Relaxed structures: P63/mmc NbSe2(0001) on P4/mmm FePd(101)

7 cells of NbSe2(0001) on 6 of FePd(101), with [1-540] along [10-1]; the film is strained by +2.0% and +0.3% in the plane and −0.8% along its normal. The learned potential PET-MAD placed the film on the substrate, for up to three pairs of terminations. DFT then relaxed up to 6 Å on each side of the interface, with the rest of the substrate held and the rest of the film rigid, and the same atoms of each slab alone.

The interface (36 Fe, 14 Nb, 36 Pd and 28 Se atoms), relaxed in r2SCAN+rVV10:
114
Lattice="0 9.1953 0 -8.0997 -4.5977 0 0 0 35.84" pbc="T T F"
Pd -6.75 -1.031 6.567
Pd -4.05 -1.031 6.567
Fe -5.4 1.268 6.567
Fe -2.7 1.268 6.567
Fe 0 1.268 6.567
Pd -6.75 3.567 6.567
Pd -4.05 3.567 6.567
Pd -1.35 3.567 6.567
Fe -5.4 5.866 6.567
Fe -2.7 5.866 6.567
Fe 0 5.866 6.567
Pd -1.35 8.164 6.567
Fe -5.4 -1.744 8.752
Pd -6.75 0.555 8.752
Pd -4.05 0.555 8.752
Pd -1.35 0.555 8.752
Fe -5.4 2.853 8.752
Fe -2.7 2.853 8.752
Fe 0 2.853 8.752
Pd -6.75 5.152 8.752
Pd -4.05 5.152 8.752
Pd -1.35 5.152 8.752
Fe -2.7 7.451 8.752
Fe 0 7.451 8.752
Pd -6.75 -2.458 10.937
Fe -5.4 -0.159 10.937
Fe -2.7 -0.159 10.937
Pd -6.75 2.14 10.937
Pd -4.05 2.14 10.937
Pd -1.35 2.14 10.937
Fe -5.4 4.439 10.937
Fe -2.7 4.439 10.937
Fe 0 4.439 10.937
Pd -4.05 6.738 10.937
Pd -1.35 6.738 10.937
Fe 0 9.037 10.937
Pd -6.756 -0.861 13.116
Pd -4.052 -0.861 13.113
Fe -5.403 1.44 13.141
Fe -2.706 1.436 13.123
Fe 0 1.434 13.117
Pd -6.751 3.73 13.118
Pd -4.057 3.73 13.118
Pd -1.359 3.727 13.107
Fe -5.397 6.036 13.122
Fe -2.704 6.035 13.121
Fe -0.002 6.035 13.133
Pd -1.349 8.321 13.106
Fe -5.402 -1.607 15.287
Pd -6.761 0.689 15.319
Pd -4.055 0.692 15.307
Pd -1.352 0.687 15.269
Fe -8.093 2.981 15.314
Fe -5.409 2.987 15.322
Fe -2.73 2.979 15.308
Fe -0.029 2.974 15.285
Pd -6.751 5.308 15.287
Pd -4.057 5.304 15.29
Pd -1.364 5.279 15.284
Fe -2.691 7.582 15.299
Pd -6.752 -2.282 17.433
Pd -4.043 -2.283 17.434
Fe -2.67 -0.07 17.427
Pd -1.382 2.256 17.442
Fe -0.053 4.546 17.435
Fe -8.08 4.56 17.393
Fe -5.387 4.587 17.448
Pd -1.349 6.867 17.44
Fe -5.408 -0.042 17.496
Pd -6.75 2.292 17.5
Pd -4.062 2.275 17.496
Fe -2.733 4.553 17.455
Se -3.079 -1.144 19.747
Se -4.205 4.72 19.732
Se -5.379 1.422 19.762
Se -7.7 4.107 19.796
Se -0.75 5.377 19.764
Se -6.553 -1.824 19.86
Se -1.864 2.12 19.866
Nb -7.303 2.101 21.427
Nb -3.845 2.749 21.439
Nb -6.106 5.376 21.446
Nb -2.679 6.056 21.424
Nb -4.978 -0.519 21.456
Nb -1.535 0.113 21.462
Nb -0.364 3.448 21.503
Se -6.516 -1.843 23.083
Se -3.062 -1.191 23.072
Se -5.383 1.457 23.065
Se -1.912 2.104 23.084
Se -7.672 4.081 23.054
Se -4.189 4.734 23.057
Se -0.756 5.434 23.073
Se -8.056 -3.12 26.085
Se -4.584 -2.463 26.085
Se -6.898 0.164 26.085
Se -3.427 0.821 26.085
Se -5.741 3.448 26.085
Se -2.27 4.105 26.085
Se -1.113 7.389 26.085
Nb -4.973 -0.484 27.72
Nb -1.502 0.173 27.72
Nb -7.287 2.144 27.72
Nb -3.816 2.8 27.72
Nb -0.345 3.457 27.72
Nb -6.13 5.428 27.72
Nb -2.659 6.084 27.72
Se -8.058 -3.115 29.373
Se -4.587 -2.459 29.373
Se -6.901 0.169 29.373
Se -3.429 0.825 29.373
Se -5.744 3.453 29.373
Se -2.272 4.109 29.373
Se -1.115 7.393 29.373

The strained slab of P63/mmc NbSe2(0001) alone (14 Nb and 28 Se atoms), relaxed in r2SCAN+rVV10:
42
Lattice="0 9.1953 0 -8.0997 -4.5977 0 0 0 23.04" pbc="T T F"
Se -6.549 -1.79 6.716
Se -3.078 -1.133 6.716
Se -5.392 1.494 6.716
Se -1.921 2.151 6.716
Se -7.707 4.121 6.716
Se -4.235 4.778 6.716
Se -0.764 5.435 6.716
Nb -5.008 -0.477 8.38
Nb -1.537 0.18 8.38
Nb -7.322 2.151 8.38
Nb -3.851 2.807 8.38
Nb -0.38 3.464 8.38
Nb -6.165 5.435 8.38
Nb -2.694 6.091 8.38
Se -6.549 -1.783 10.022
Se -3.078 -1.126 10.022
Se -5.392 1.501 10.022
Se -1.921 2.158 10.022
Se -7.706 4.128 10.022
Se -4.235 4.785 10.022
Se -0.764 5.442 10.022
Se -8.08 -3.101 12.985
Se -4.608 -2.445 12.985
Se -6.922 0.183 12.985
Se -3.451 0.84 12.985
Se -5.765 3.467 12.985
Se -2.294 4.124 12.985
Se -1.137 7.408 12.985
Nb -4.997 -0.465 14.62
Nb -1.526 0.192 14.62
Nb -7.311 2.162 14.62
Nb -3.84 2.819 14.62
Nb -0.369 3.476 14.62
Nb -6.154 5.446 14.62
Nb -2.683 6.103 14.62
Se -8.082 -3.097 16.273
Se -4.611 -2.44 16.273
Se -6.925 0.187 16.273
Se -3.454 0.844 16.273
Se -5.768 3.471 16.273
Se -2.297 4.128 16.273
Se -1.139 7.412 16.273
